Relaxed structures: Dy on CdS(000-1)

The contact is strained to fit the semiconductor's face, in one or more orientations, and the learned potential PET-MAD chose the terminations. DFT then relaxed each cell, with the semiconductor's middle held.

A periodic cell with two interfaces (Cd21Dy23S26), relaxed in r2SCAN:
70
Lattice="6.2555 3.6116 0 -6.2555 3.6116 0 -2.7884 -2.4186 40.9515" pbc="T T T"
Cd -2.085 1.204 1.277
Cd 2.085 1.204 1.277
Cd 0 4.816 1.277
S 0 0 2.111
S -2.085 3.612 2.111
S 2.085 3.612 2.111
Cd 0 0 4.666
Cd -2.085 3.612 4.666
Cd 2.085 3.612 4.666
S -2.085 1.204 5.5
S 2.085 1.204 5.5
S 0 4.816 5.5
Cd 2.072 1.21 8.049
Cd -2.091 1.204 8.052
Cd -0.018 4.813 8.052
S -0.011 -0.018 8.928
S -2.116 3.619 8.925
S 2.088 3.623 8.92
Cd -2.781 4.255 11.35
Cd -6.493 2.728 11.366
Cd 2.965 3.798 11.353
S -0.03 2.419 12.208
Dy 1.114 0.617 13.783
Dy -2.133 2.355 13.79
Dy 1.022 4.266 13.793
Dy 4.17 2.408 13.919
S -0.993 0.625 15.455
S 2.052 2.443 15.462
S -1.05 4.158 15.456
Dy -3.14 0.645 17.154
Dy -6.246 2.399 17.171
Dy 0.005 2.41 17.215
Dy -3.16 4.194 17.157
Dy 4.187 2.415 20.029
Dy 1.077 0.592 20.115
Dy -2.036 2.417 20.101
Dy 1.082 4.234 20.115
Dy -3.112 0.6 22.92
Dy -6.249 2.411 22.934
Dy -3.113 4.229 22.919
Dy 0.024 2.414 22.967
Dy -1.138 0.597 25.893
Dy -4.265 2.412 25.9
Dy 2.014 2.413 25.871
Dy -1.139 4.228 25.895
S -0.081 2.411 27.649
S -3.2 0.575 27.66
S -6.388 2.413 27.681
S -3.203 4.248 27.661
Dy -5.315 0.639 29.334
Dy 0.938 0.573 29.34
Dy -2.164 2.412 29.377
Cd -2.919 -1.203 30.737
S -4.266 2.41 30.971
S -1.073 0.643 31.09
S -1.067 4.177 31.091
Cd 1.045 2.429 32.63
Cd -2.275 2.414 32.815
Cd -6.959 2.397 35.451
Cd -2.788 2.397 35.451
Cd 1.382 2.397 35.451
S -4.874 1.193 36.285
S -0.703 1.193 36.285
S -2.788 4.805 36.285
Cd -4.874 1.193 38.84
Cd -0.703 1.193 38.84
Cd -2.788 4.805 38.84
S -6.959 2.397 39.674
S -2.788 2.397 39.674
S 1.382 2.397 39.674
